Relaxed point defects in NO2 (P21/c)

Each is one defect in a periodic cell, named by the atoms that it adds and removes. Nearby atoms may have rearranged, and its site needn't be the most stable one. Unless it was free, the lattice is the bulk crystal's, which may come from another functional.

One N vacancy (N23O48, charge +1, atomic moments summing to 1.7 μB), loosely relaxed in r2SCAN+rVV10:
71
Lattice="8.5877 0 5.4523 8.8848 0 -5.5211 -5.8242 9.1563 0.0229" pbc="T T T"
O 4.293 5.576 -4.791
O 6.082 7.762 -3.622
O 6.102 3.271 -3.496
O 8.826 3.099 -3.258
O 2.957 7.751 -3.293
N 6.432 6.849 -2.934
N 0.631 6.902 -2.876
N 6.449 2.352 -2.811
N 8.215 6.802 -2.707
N 2.415 6.858 -2.7
N 8.249 2.248 -2.636
O 11.771 1.405 -2.326
O 0.069 6.03 -2.283
O 5.879 5.965 -2.346
O 5.88 1.464 -2.242
O 2.815 1.288 -1.981
O 8.602 1.329 -1.952
O 8.579 5.89 -2.019
O 2.792 5.953 -2.016
O 10.207 8.09 -0.881
O 4.567 3.63 -0.787
O 10.389 3.593 -0.81
O -1.291 8.241 -0.751
O 4.668 8.183 -0.827
O 7.398 8.289 -0.554
O 1.477 3.693 -0.456
O 7.279 3.716 -0.48
O 13.105 3.716 -0.509
O 1.435 8.273 -0.503
N 10.746 4.529 -0.155
N 10.326 9.029 -0.23
N -0.868 4.524 -0.086
N 4.928 4.555 -0.118
N -0.893 9.144 -0.072
N 5.009 9.1 -0.146
N 12.651 0.012 0.017
N 12.532 4.621 0.029
N 6.719 0.007 0.069
N 0.92 4.597 0.101
N 6.714 4.614 0.079
O -4.671 9.072 0.088
O 15.865 0.819 0.335
O 10.3 0.835 0.415
O 10.17 5.428 0.397
O 4.366 5.451 0.447
O 4.399 0.887 0.497
O -1.43 5.433 0.457
O 1.425 0.891 0.744
O 13.032 0.929 0.692
O 7.075 5.544 0.743
O 7.107 0.909 0.754
O 1.277 5.527 0.764
O 3.069 7.825 1.911
O 8.847 7.812 1.882
O 3.069 3.241 1.979
O 8.857 3.191 1.977
O 11.577 3.103 2.224
O 5.784 7.723 2.203
O 5.777 3.161 2.271
O -0.104 7.724 2.287
N 3.436 2.318 2.644
N 9.233 2.27 2.642
N 3.432 6.921 2.611
N 11.028 2.21 2.806
N 5.215 2.272 2.84
N 5.222 6.848 2.798
O 8.68 1.375 3.226
O 2.856 6.063 3.228
O 5.582 1.352 3.522
O 5.569 5.94 3.495
O 7.354 3.577 4.726

One N vacancy (N23O48, charge +3, atomic moments summing to 1.6 μB), loosely relaxed in r2SCAN+rVV10:
71
Lattice="8.5877 0 5.4523 8.8848 0 -5.5211 -5.8242 9.1563 0.0229" pbc="T T T"
O 7.666 0.881 -4.949
O 4.209 5.535 -4.743
O 6.029 7.765 -3.774
O 6.008 3.26 -3.573
O 8.72 3.213 -3.167
O 3.049 7.695 -3.228
N 6.34 6.891 -3.021
N 6.33 2.342 -2.882
N 0.591 6.907 -2.906
N 2.485 6.805 -2.667
N 8.202 6.864 -2.707
O 11.691 1.316 -2.583
N 8.176 2.3 -2.621
O 5.772 6.02 -2.434
O 5.768 1.438 -2.334
O 0.025 6.027 -2.338
O 8.522 1.367 -1.96
O 2.779 5.87 -1.989
O 8.504 5.946 -2.009
O 2.802 1.194 -1.939
O 10.356 3.519 -0.89
O 4.527 8.186 -0.876
O 4.615 3.634 -0.826
O -1.174 8.19 -0.808
O 10.659 8.195 -0.723
O 13.082 3.693 -0.5
O 1.583 8.253 -0.459
O 7.256 8.257 -0.514
O 1.451 3.651 -0.436
O 7.373 3.724 -0.419
N 10.63 4.457 -0.208
N 4.849 9.099 -0.178
N -0.907 4.541 -0.101
N 4.922 4.564 -0.148
N -0.837 9.113 -0.133
N 10.917 9.14 -0.064
N 12.54 0.002 0.03
N 12.516 4.587 0.044
O 1.192 0.232 0.144
N 0.899 4.564 0.118
N 6.804 4.624 0.121
N 1.035 9.152 0.103
O 10.036 5.335 0.343
O 10.121 0.827 0.382
O 4.46 0.87 0.401
O 4.378 5.475 0.395
O -1.469 5.441 0.453
O 12.874 0.921 0.714
O 7.18 0.915 0.769
O 1.325 1.244 0.799
O 1.263 5.474 0.803
O 7.104 5.558 0.801
O 3.111 3.243 1.893
O 3.095 7.795 1.898
O 8.892 7.833 1.852
O 8.891 3.193 1.982
O 11.625 3.034 2.299
O 5.801 3.113 2.323
O 5.841 7.691 2.281
O -0.115 7.767 2.278
N 3.403 2.276 2.529
N 3.419 6.897 2.617
N 9.193 2.255 2.653
N 11.069 2.137 2.856
N 5.24 2.215 2.874
N 5.258 6.83 2.874
O 8.621 1.37 3.214
O 2.85 6.026 3.208
O 5.548 1.301 3.575
O 5.568 5.935 3.603
O 7.335 3.618 4.673

One N vacancy (N23O48, charge -1), loosely relaxed in r2SCAN+rVV10:
71
Lattice="8.5877 0 5.4523 8.8848 0 -5.5211 -5.8242 9.1563 0.0229" pbc="T T T"
O 7.723 0.863 -5.082
O 4.29 5.546 -4.706
O 6.158 3.175 -3.608
O 6.102 7.765 -3.591
O 8.87 3.069 -3.293
O 2.964 7.787 -3.158
N 6.522 2.26 -2.924
N 6.475 6.867 -2.891
N 0.64 6.921 -2.818
N 8.301 2.19 -2.712
N 8.256 6.824 -2.692
N 2.415 6.865 -2.627
O 11.688 1.412 -2.353
O 5.944 1.392 -2.327
O 0.076 6.009 -2.272
O 5.926 5.977 -2.295
O 2.784 1.306 -2.045
O 8.645 1.285 -2.008
O 2.781 5.909 -1.994
O 8.63 5.904 -2.02
O 4.548 3.667 -0.802
O 10.381 3.657 -0.834
O 4.571 8.172 -0.767
O 10.4 8.12 -0.71
O -1.318 8.251 -0.744
O 1.438 3.621 -0.528
O 7.256 3.716 -0.515
O 13.083 3.755 -0.533
O 1.41 8.242 -0.454
O 7.277 8.228 -0.51
N 4.909 0.011 -0.107
N -0.856 4.519 -0.118
N 4.923 4.568 -0.108
N 10.737 4.56 -0.13
N 10.958 9.031 -0.127
N 4.956 9.113 -0.132
O -4.944 8.895 0.008
N 6.744 9.15 0.042
N 6.696 0.011 0.069
N 0.908 4.519 0.066
N 6.705 4.603 0.078
N 12.518 4.634 0.059
O 10.236 0.878 0.388
O 4.399 0.937 0.455
O -1.398 5.399 0.499
O 10.167 5.43 0.465
O 4.377 5.457 0.485
O 1.408 0.788 0.576
O 7.095 0.936 0.721
O 12.957 0.925 0.664
O 1.298 5.407 0.778
O 7.081 5.507 0.769
O 8.866 3.233 1.893
O 3.008 3.261 1.97
O 3.001 7.85 1.96
O 8.84 7.855 1.989
O 11.565 3.151 2.204
O 5.708 3.168 2.259
O -0.069 7.718 2.256
O 5.714 7.799 2.27
N 3.364 2.32 2.621
N 9.228 2.302 2.564
N 3.374 6.963 2.674
N 11.002 2.239 2.756
N 5.147 2.258 2.811
N 5.148 6.943 2.895
O 8.667 1.41 3.128
O 2.829 6.063 3.249
O 5.522 1.332 3.474
O 5.518 6.057 3.614
O 7.33 3.647 4.616

One O vacancy (N24O47, charge +2), loosely relaxed in r2SCAN+rVV10:
71
Lattice="8.5877 0 5.4523 8.8848 0 -5.5211 -5.8242 9.1563 0.0229" pbc="T T T"
O 4.288 5.59 -4.833
O 6.115 7.756 -3.649
O 6.128 3.324 -3.503
O 8.873 3.013 -3.294
O 2.986 7.803 -3.309
N 6.446 6.849 -2.939
N 0.636 6.899 -2.865
N 6.437 2.386 -2.831
N 8.251 6.771 -2.694
N 2.458 6.897 -2.721
N 8.265 2.207 -2.648
O 11.604 1.426 -2.492
O 5.867 5.978 -2.356
O 5.851 1.509 -2.266
O 0.125 5.99 -2.283
O 8.586 5.846 -2.014
O 2.851 5.994 -2.046
O 2.869 1.286 -1.862
O 8.57 1.304 -1.924
O 4.617 8.21 -0.875
O 4.568 3.628 -0.783
O 10.372 3.564 -0.79
O -1.19 8.211 -0.783
O 10.245 8.175 -0.811
O 1.507 3.726 -0.458
O 13.095 3.696 -0.5
O 1.524 8.31 -0.463
O 7.404 8.308 -0.524
O 7.301 3.685 -0.424
N 16.218 0.002 -0.188
N 4.918 9.123 -0.178
N -0.877 4.533 -0.111
N 10.719 4.512 -0.146
N 4.921 4.563 -0.129
O -4.373 8.502 -0.147
N -0.833 9.112 -0.079
N 12.658 0.035 0.023
N 12.527 4.616 0.015
N 6.789 0.023 0.12
N 0.945 0.297 0.132
N 0.942 4.63 0.092
N 6.746 4.603 0.105
O 15.601 0.864 0.347
O 10.219 0.858 0.384
O -1.431 5.446 0.428
O 10.149 5.407 0.413
O 4.367 5.482 0.402
O 4.424 0.835 0.486
O 12.975 0.965 0.7
O 1.284 5.568 0.748
O 7.14 0.915 0.835
O 7.096 5.541 0.758
O 2.992 3.304 1.893
O 3.076 7.849 1.914
O 8.831 7.812 1.921
O 8.85 3.097 2.057
O 5.793 7.732 2.205
O 11.599 3.055 2.268
O 5.685 3.176 2.28
O -0.072 7.686 2.297
N 3.311 2.352 2.543
N 3.429 6.93 2.599
N 9.261 2.231 2.766
N 5.108 2.273 2.807
N 5.232 6.842 2.783
N 11.075 2.185 2.897
O 2.854 6.064 3.199
O 8.74 1.359 3.418
O 5.435 1.33 3.47
O 5.585 5.923 3.462
O 7.361 3.583 4.702

One O vacancy (N24O47, charge +4, atomic moments summing to 1.6 μB), loosely relaxed in r2SCAN+rVV10:
71
Lattice="8.5877 0 5.4523 8.8848 0 -5.5211 -5.8242 9.1563 0.0229" pbc="T T T"
O 4.205 5.612 -4.738
O 6.218 3.193 -3.577
O 6.048 7.65 -3.533
O 8.984 2.871 -3.427
O 2.807 7.91 -3.45
N 6.426 6.733 -2.863
N 0.596 6.877 -2.854
N 6.543 2.301 -2.848
N 2.383 7.006 -2.778
N 8.38 2.133 -2.695
N 8.213 6.7 -2.696
O 11.716 1.444 -2.528
O 5.89 5.823 -2.295
O 0.154 5.936 -2.259
O 5.973 1.474 -2.2
O 8.594 5.751 -2.069
O 2.872 6.169 -2.08
O 3.008 1.411 -1.977
O 8.683 1.306 -1.886
O 10.364 3.459 -0.862
O 4.752 8.15 -0.866
O 4.522 3.585 -0.813
O 10.057 7.945 -0.786
O -1.234 8.143 -0.776
O 1.602 3.835 -0.499
O 13.132 3.755 -0.466
O 7.549 8.549 -0.484
O 7.381 3.722 -0.382
O 1.476 8.311 -0.445
N 9.707 8.906 -0.254
N 10.6 4.404 -0.183
N 4.744 4.556 -0.184
N 4.992 9.073 -0.16
N -0.946 4.508 -0.143
N -0.892 9.056 -0.084
N 6.752 0.02 0.134
N 12.634 0.174 0.084
N 2.071 0.678 0.137
N 12.556 4.643 0.069
N 1.031 4.7 0.086
N 6.888 4.67 0.113
O -4.119 8.794 0.085
O 15.629 0.765 0.254
O 4.254 5.486 0.347
O 10.231 0.752 0.422
O 10 5.255 0.397
O -1.499 5.398 0.411
O 4.305 0.777 0.465
O 7.108 5.66 0.715
O 7.047 0.93 0.839
O 12.877 1.091 0.81
O 1.286 5.637 0.766
O 3.003 3.356 1.888
O 8.691 7.746 1.929
O 2.988 7.821 1.949
O 8.745 2.898 2.071
O 11.448 3.172 2.161
O 5.683 3.356 2.2
O -0.134 7.631 2.294
O 5.696 7.753 2.264
N 3.372 2.403 2.515
N 5.172 2.416 2.739
N 3.337 6.93 2.671
N 9.253 2.101 2.794
N 11.043 2.253 2.81
N 5.153 6.873 2.867
O 2.766 6.07 3.288
O 5.571 1.495 3.388
O 8.861 1.227 3.523
O 5.511 5.973 3.572
O 7.388 3.553 4.653

One O vacancy (N24O47, charge +1, atomic moments summing to 0.8 μB), loosely relaxed in r2SCAN+rVV10:
71
Lattice="8.5877 0 5.4523 8.8848 0 -5.5211 -5.8242 9.1563 0.0229" pbc="T T T"
O 4.299 5.583 -4.825
O 6.133 7.759 -3.618
O 6.124 3.304 -3.484
O 8.853 3.017 -3.309
O 2.954 7.792 -3.326
N 6.474 6.849 -2.912
N 0.643 6.91 -2.859
N 6.451 2.372 -2.807
N 8.24 2.214 -2.655
N 8.248 6.776 -2.693
N 2.431 6.887 -2.724
O 11.653 1.422 -2.481
O 0.125 6.004 -2.273
O 5.891 5.977 -2.336
O 5.865 1.496 -2.236
O 2.843 5.987 -2.055
O 8.594 5.849 -2.018
O 2.843 1.324 -1.901
O 8.568 1.309 -1.939
O 4.628 8.207 -0.865
O 4.571 3.64 -0.783
O 10.389 3.556 -0.802
O -1.236 8.216 -0.774
O 10.295 8.153 -0.792
O 1.473 3.716 -0.458
O 13.103 3.7 -0.509
O 1.475 8.3 -0.471
O 7.369 8.332 -0.528
O 7.28 3.701 -0.434
N 10.74 4.497 -0.151
N 4.97 9.113 -0.165
N 10.41 9.144 -0.158
N -0.875 4.532 -0.097
N 4.941 4.57 -0.125
O -4.275 8.53 -0.143
N -0.856 9.116 -0.076
N 12.598 0.049 0.024
N 12.529 4.613 0.016
N 6.744 0.017 0.11
N 1.041 0.324 0.121
N 0.908 4.621 0.096
N 6.723 4.619 0.101
O 10.241 0.833 0.408
O 15.654 0.863 0.359
O -1.44 5.442 0.443
O 10.167 5.391 0.411
O 4.386 5.488 0.414
O 4.396 0.838 0.491
O 12.949 0.969 0.711
O 1.268 5.556 0.75
O 7.101 0.908 0.825
O 7.09 5.552 0.758
O 3.027 3.31 1.919
O 3.06 7.824 1.926
O 8.824 7.821 1.928
O 8.832 3.097 2.016
O 11.562 3.096 2.238
O 5.775 7.728 2.217
O 5.712 3.186 2.272
O -0.058 7.683 2.294
N 3.358 2.354 2.56
N 3.421 6.904 2.605
N 9.245 2.228 2.721
N 5.133 2.281 2.801
N 5.219 6.831 2.786
N 11.039 2.219 2.855
O 2.846 6.033 3.202
O 8.708 1.349 3.356
O 5.476 1.336 3.455
O 5.576 5.911 3.463
O 7.349 3.586 4.713

One O vacancy (N24O47, charge -1, atomic moments summing to 0.7 μB), loosely relaxed in r2SCAN+rVV10:
71
Lattice="8.5877 0 5.4523 8.8848 0 -5.5211 -5.8242 9.1563 0.0229" pbc="T T T"
O 4.334 5.516 -4.757
O 6.105 3.219 -3.54
O 6.101 7.782 -3.536
O 8.802 3.136 -3.277
O 3 7.662 -3.23
N 6.487 2.286 -2.888
N 0.65 6.88 -2.832
N 6.491 6.877 -2.85
N 8.242 2.218 -2.737
N 8.252 6.845 -2.668
N 2.425 6.792 -2.643
O 11.695 1.417 -2.375
O 5.927 1.393 -2.308
O 0.073 5.986 -2.269
O 5.941 5.972 -2.275
O 8.625 1.277 -2.096
O 2.808 1.348 -2.003
O 8.637 5.927 -1.998
O 2.772 5.873 -1.949
O 4.55 3.639 -0.779
O 10.372 3.644 -0.81
O -1.288 8.209 -0.778
O 4.54 8.18 -0.79
O 10.448 8.332 -0.709
O 1.412 3.612 -0.479
O 7.262 3.666 -0.493
O 13.075 3.675 -0.52
O 7.248 8.206 -0.476
O 1.411 8.264 -0.465
O -4.366 8.361 -0.32
N 16.697 0.127 -0.095
N -0.893 4.553 -0.12
N 4.938 4.551 -0.105
N 10.761 4.565 -0.145
N -0.919 9.126 -0.099
N 4.931 9.11 -0.139
N 12.532 4.591 0.039
N 6.682 0.016 0.069
N 0.884 4.531 0.088
N 6.721 4.572 0.079
N 6.708 9.128 0.071
N 1.055 0.196 0.153
O 4.346 0.867 0.447
O 10.206 0.882 0.371
O 16.022 1.021 0.411
O 10.218 5.474 0.419
O -1.421 5.451 0.478
O 4.398 5.454 0.47
O 7.06 0.942 0.731
O 12.91 0.897 0.707
O 1.285 5.431 0.772
O 7.105 5.486 0.751
O 8.888 3.236 1.897
O 3.009 7.855 1.943
O 3.014 3.27 1.961
O 8.879 7.806 1.951
O 11.589 3.149 2.184
O 5.707 3.184 2.263
O -0.082 7.747 2.278
O 5.707 7.779 2.28
N 3.381 2.332 2.616
N 9.258 2.299 2.557
N 3.368 6.971 2.671
N 5.15 2.269 2.812
N 11.022 2.253 2.756
N 5.129 6.911 2.882
O 8.705 1.393 3.113
O 2.8 6.087 3.254
O 5.521 1.337 3.467
O 5.493 5.994 3.568
O 7.299 3.678 4.62

One interstitial N atom (N25O48, charge +1), loosely relaxed in r2SCAN+rVV10:
73
Lattice="8.5877 0 5.4523 8.8848 0 -5.5211 -5.8242 9.1563 0.0229" pbc="T T T"
O 4.207 5.328 -4.666
O 6.411 7.991 -3.49
O 5.909 3.375 -3.448
O 2.917 7.754 -3.253
O 8.605 3.416 -3.197
N 0.587 6.905 -2.869
N 6.321 2.441 -2.824
N 6.653 7.009 -2.822
N 8.1 2.456 -2.679
N 2.364 6.843 -2.694
N 8.423 6.85 -2.534
O 11.695 1.457 -2.415
O 5.976 6.136 -2.369
O 5.821 1.491 -2.294
O 0.031 5.999 -2.314
O 8.54 1.494 -2.111
O 2.747 5.911 -2.048
O 2.726 1.168 -1.841
O 8.676 5.915 -1.838
O 4.607 8.276 -0.961
O 10.274 3.499 -0.808
O 4.5 3.583 -0.799
O -0.945 8.249 -0.815
O -3.334 7.629 -0.563
O 10.267 8.313 -0.624
O 12.992 3.557 -0.515
O 7.207 3.653 -0.467
O 1.704 8.437 -0.496
O 7.292 8.36 -0.506
O 1.362 3.73 -0.438
N 4.869 4.545 -0.189
N 4.923 9.15 -0.206
N 5.187 0.014 -0.128
N 10.643 4.393 -0.106
N -0.963 4.639 -0.119
N 16.326 0.161 -0.039
N 6.652 4.59 0.037
N 6.947 0.125 0.096
N 12.511 0.057 0.059
N 12.421 4.426 0.08
N 0.824 4.672 0.077
O 4.309 5.485 0.305
N 0.683 0.379 0.359
O 10.151 0.836 0.382
O 15.678 1.056 0.422
O -1.506 5.581 0.396
N -3.98 7.667 0.35
O 4.552 0.851 0.454
O 10.109 5.281 0.493
O 7.025 5.542 0.66
O 1.211 5.626 0.687
O 12.826 0.937 0.808
O 7.254 1.017 0.829
O 0.914 1.344 0.933
O 3.048 3.321 1.947
O 3.017 7.82 1.888
O 8.807 7.842 1.936
O 8.838 3.099 2.049
O 5.722 7.56 2.026
O 5.761 3.124 2.203
O 11.532 2.961 2.339
O 0.155 7.7 2.421
N 3.355 6.876 2.541
N 3.397 2.364 2.581
N 5.142 6.653 2.552
N 9.182 2.187 2.739
N 5.175 2.25 2.774
N 10.961 2.087 2.921
O 5.485 5.668 3.147
O 2.775 6.066 3.216
O 8.6 1.318 3.336
O 5.504 1.313 3.442
O 7.239 3.691 4.715

One interstitial N atom (N25O48, charge +3), loosely relaxed in r2SCAN+rVV10:
73
Lattice="8.5877 0 5.4523 8.8848 0 -5.5211 -5.8242 9.1563 0.0229" pbc="T T T"
O 4.199 5.351 -4.647
O 2.772 7.918 -3.666
O 8.749 2.968 -3.397
O 6.041 3.296 -3.417
O 6.238 7.868 -3.352
N 0.599 6.893 -2.854
N 2.417 7.023 -2.92
N 6.378 2.362 -2.756
N 6.592 6.859 -2.793
N 8.165 2.179 -2.692
N 8.363 6.717 -2.718
O 11.867 1.56 -2.378
O 6.008 5.944 -2.291
O 2.981 6.215 -2.256
O 5.822 1.481 -2.169
O 8.72 5.722 -2.158
O 0.245 5.944 -2.23
O 8.541 1.259 -2.018
O 2.845 1.274 -1.843
O 4.677 8.266 -1.006
O 10.293 3.468 -0.806
O 9.928 8.053 -0.76
O 4.558 3.573 -0.715
O -1.286 8.218 -0.715
O 1.455 8.285 -0.544
O 7.487 8.641 -0.496
O 13.031 3.539 -0.427
O 7.298 3.686 -0.445
O 1.491 3.766 -0.42
N 10.717 0.003 -0.286
N 4.925 4.566 -0.156
N 9.517 8.989 -0.218
N 10.633 4.402 -0.147
N -0.894 4.56 -0.08
N -4.66 7.8 -0.116
N 6.752 4.637 0.036
O -3.627 7.407 -0.022
N -0.873 9.116 -0.032
N 6.783 0.009 0.065
N 12.546 0.24 0.085
N 12.44 4.428 0.116
N 0.918 4.677 0.121
O 10.145 0.833 0.333
O 15.474 0.835 0.322
O 4.376 5.524 0.309
O 10.09 5.328 0.382
O -1.464 5.49 0.413
N 1.01 1.164 0.47
O 4.422 0.831 0.58
O 7.112 5.62 0.616
O 7.148 0.903 0.758
O 2.004 1.545 0.776
O 1.267 5.623 0.756
O 12.764 1.096 0.885
O 3.042 7.804 1.713
O 5.749 7.731 1.914
O 8.649 7.773 1.99
O 8.742 2.914 2.081
O 3.113 3.517 2.142
O 5.821 3.414 2.262
O 0.031 7.65 2.288
O 11.456 3.097 2.354
N 3.424 7.017 2.527
N 5.223 6.887 2.578
N 3.528 2.538 2.698
N 9.2 2.1 2.821
N 5.309 2.472 2.786
N 10.989 2.171 2.942
O 5.705 1.488 3.339
O 5.616 6.018 3.305
O 2.876 6.33 3.356
O 8.728 1.22 3.51
O 7.363 3.577 4.775

One interstitial N atom (N25O48, charge +5, atomic moments summing to 1.6 μB), loosely relaxed in r2SCAN+rVV10:
73
Lattice="8.5877 0 5.4523 8.8848 0 -5.5211 -5.8242 9.1563 0.0229" pbc="T T T"
O 7.374 0.934 -4.922
O 4.293 5.718 -4.707
N 9.241 3.181 -3.57
O 5.687 3.163 -3.529
O 6.199 7.84 -3.489
O 2.904 7.827 -3.16
N 5.792 2.185 -2.882
O 10.091 3.24 -2.851
N 6.496 6.858 -2.894
N 0.493 6.986 -2.818
N 7.793 1.796 -2.653
N 8.42 6.747 -2.674
N 2.386 6.878 -2.652
O 12.067 1.502 -2.374
O 5.973 5.906 -2.409
O 5.157 1.372 -2.302
O -0.055 6.042 -2.336
O 8.736 5.74 -2.109
O 2.739 5.899 -2.074
O 2.646 1.172 -2.042
O 8.122 1.018 -1.905
O 4.517 8.095 -0.961
O 4.51 3.711 -0.836
O 10.406 8.33 -0.755
O -1.406 8.053 -0.69
O 7.303 3.633 -0.619
O 1.632 3.776 -0.605
O 7.262 8.247 -0.501
O 10.232 3.649 -0.426
O 12.983 3.842 -0.448
O 1.344 8.16 -0.357
O -4.383 8.401 -0.343
N 4.804 9.051 -0.305
N 4.893 4.616 -0.172
N 16.556 0.068 -0.06
N -0.785 4.557 -0.146
N -1.08 9.016 -0.07
N 12.516 0.014 -0.037
N 6.852 4.565 -0.027
N 1.079 4.679 -0.04
N 10.599 4.681 0.05
N 12.513 4.768 0.131
N 0.88 0.117 0.226
O 10.041 0.802 0.185
N 0.79 9.09 0.153
O 4.22 0.811 0.396
O 4.455 5.549 0.418
O -1.333 5.436 0.453
O 10.078 5.672 0.466
O 12.779 0.985 0.6
O 7.247 5.472 0.632
O 1.442 5.615 0.614
O 6.97 0.911 0.723
O 1.248 1.007 0.951
O 3.505 3.295 1.89
O 8.84 3.365 1.936
O 3.002 7.947 2.004
O 8.754 7.977 2.054
O 11.621 3.045 2.276
O 6.189 3.107 2.29
O 5.829 7.672 2.276
O 0.101 7.69 2.387
N 9.055 2.374 2.541
N 3.796 2.362 2.588
N 3.217 6.989 2.659
N 11.013 2.156 2.784
N 5.594 2.239 2.854
N 5.319 6.792 2.875
O 8.5 1.466 3.058
O 2.686 6.093 3.221
O 5.856 1.307 3.547
O 5.536 5.844 3.542
O 7.459 3.614 4.661

One interstitial N atom (N25O48, charge -1), loosely relaxed in r2SCAN+rVV10:
73
Lattice="8.5877 0 5.4523 8.8848 0 -5.5211 -5.8242 9.1563 0.0229" pbc="T T T"
N 8.692 0.825 -5.103
O 4.374 5.535 -4.667
O 6.161 3.138 -3.628
O 6.195 7.828 -3.491
O 8.855 3.185 -3.203
O 2.963 7.698 -3.214
N 6.555 2.207 -2.985
N 0.649 6.822 -2.807
N 6.551 6.892 -2.836
N 8.326 2.222 -2.726
N 8.336 6.793 -2.661
N 2.434 6.798 -2.635
O 6.01 1.292 -2.43
O 5.979 5.996 -2.272
O 11.79 1.521 -2.154
O 0.108 5.91 -2.237
O 2.819 1.346 -2.052
O 8.699 1.301 -2.059
O 2.82 5.875 -1.968
O 8.679 5.891 -1.951
O 4.439 8.168 -0.857
O 4.56 3.689 -0.825
O 10.427 3.67 -0.765
O -1.198 8.168 -0.78
O 10.526 8.231 -0.836
O 1.478 3.626 -0.495
O 7.273 3.682 -0.549
O 13.144 3.747 -0.501
O 1.518 8.181 -0.439
O 7.106 8.162 -0.374
O -4.42 8.463 -0.339
N 16.244 0.129 -0.21
N -0.805 9.138 -0.196
N 4.798 9.082 -0.165
N -0.862 4.479 -0.108
N 4.957 4.576 -0.125
N 10.806 4.586 -0.091
O 15.152 0.692 0.023
N 0.967 9.136 0.041
N 0.921 4.507 0.098
N 6.742 4.572 0.055
N 12.591 4.633 0.092
N 6.553 9.089 0.144
O 4.516 0.969 0.228
N 1.068 0.313 0.283
O 10.052 0.839 0.347
O -1.41 5.354 0.506
O 4.425 5.467 0.479
O 10.253 5.481 0.483
O 7.171 0.942 0.623
O 12.693 0.844 0.825
O 1.291 5.406 0.801
O 7.139 5.455 0.761
O 1.886 1.014 0.913
O 8.892 3.255 1.876
O 8.841 7.739 1.987
O 3.039 7.847 1.989
O 5.756 3.147 2.155
O 11.596 3.186 2.196
O 3.034 3.369 2.159
O 0.026 7.634 2.23
O 5.723 7.769 2.34
N 9.257 2.312 2.526
N 5.194 2.195 2.637
N 11.034 2.273 2.743
N 3.426 2.389 2.728
N 3.379 6.964 2.721
N 5.145 6.918 2.957
O 5.565 1.143 3.062
O 8.705 1.395 3.058
O 2.809 6.083 3.299
O 5.509 6.021 3.665
O 7.349 3.605 4.619

One interstitial N atom (N25O48, charge -3), loosely relaxed in r2SCAN+rVV10:
73
Lattice="8.5877 0 5.4523 8.8848 0 -5.5211 -5.8242 9.1563 0.0229" pbc="T T T"
O 7.315 0.795 -4.832
O 4.293 5.325 -4.573
O 6.061 3.188 -3.532
O 8.738 3.134 -3.195
O 2.96 7.705 -3.221
O 6.205 8.037 -3.173
N 6.428 2.281 -2.836
N 0.64 6.853 -2.802
N 6.57 7.008 -2.654
N 8.168 2.248 -2.612
N 2.404 6.823 -2.622
N 8.281 6.823 -2.639
O 5.862 1.388 -2.265
O 2.729 1.302 -2.152
O 11.727 1.538 -2.191
O 0.091 5.963 -2.202
O 5.967 6.037 -2.233
O 8.652 5.87 -2
O 8.537 1.351 -1.902
O 2.782 5.933 -1.905
O 4.552 3.629 -0.856
O 10.428 8.46 -0.925
O 10.34 3.758 -0.814
O 4.555 8.245 -0.749
O -1.329 8.266 -0.744
O 1.412 3.605 -0.524
O 7.2 3.619 -0.514
O 12.955 3.584 -0.515
O 1.292 8.185 -0.455
O 7.269 8.301 -0.37
N 16.619 0.16 -0.155
N 4.939 4.539 -0.165
N 4.945 0.027 -0.1
N 10.759 0.024 -0.12
N -0.876 4.455 -0.08
N 10.819 4.641 -0.13
N 0.975 0.733 0.021
N 6.66 4.55 0.036
N 12.518 0.063 0.125
N 0.856 4.498 0.077
N 12.424 4.499 0.103
N -3.501 7.241 0.093
N 0.763 9.122 0.115
O 10.201 0.958 0.394
O 4.381 5.447 0.401
O 10.31 5.587 0.447
O 4.4 0.958 0.473
O -1.424 5.35 0.512
O 7.038 0.899 0.721
O 7.065 5.457 0.718
O 12.863 1.008 0.779
O 1.247 5.401 0.771
O 1.206 0.947 1.149
O 3.032 3.225 1.909
O 8.86 3.348 1.873
O 3.071 7.79 1.91
O 8.839 7.749 1.954
O 5.711 7.694 2.145
O 5.712 3.171 2.221
O 11.524 3.238 2.252
O -0.02 7.716 2.317
N 9.199 2.369 2.49
N 3.463 6.865 2.59
N 10.949 2.283 2.71
N 3.411 2.374 2.674
N 5.123 6.777 2.701
N 5.134 2.317 2.85
O 8.615 1.444 2.98
O 2.881 5.949 3.138
O 5.527 5.856 3.386
O 5.5 1.43 3.579
O 7.327 3.562 4.657
O 4.348 7.833 4.869
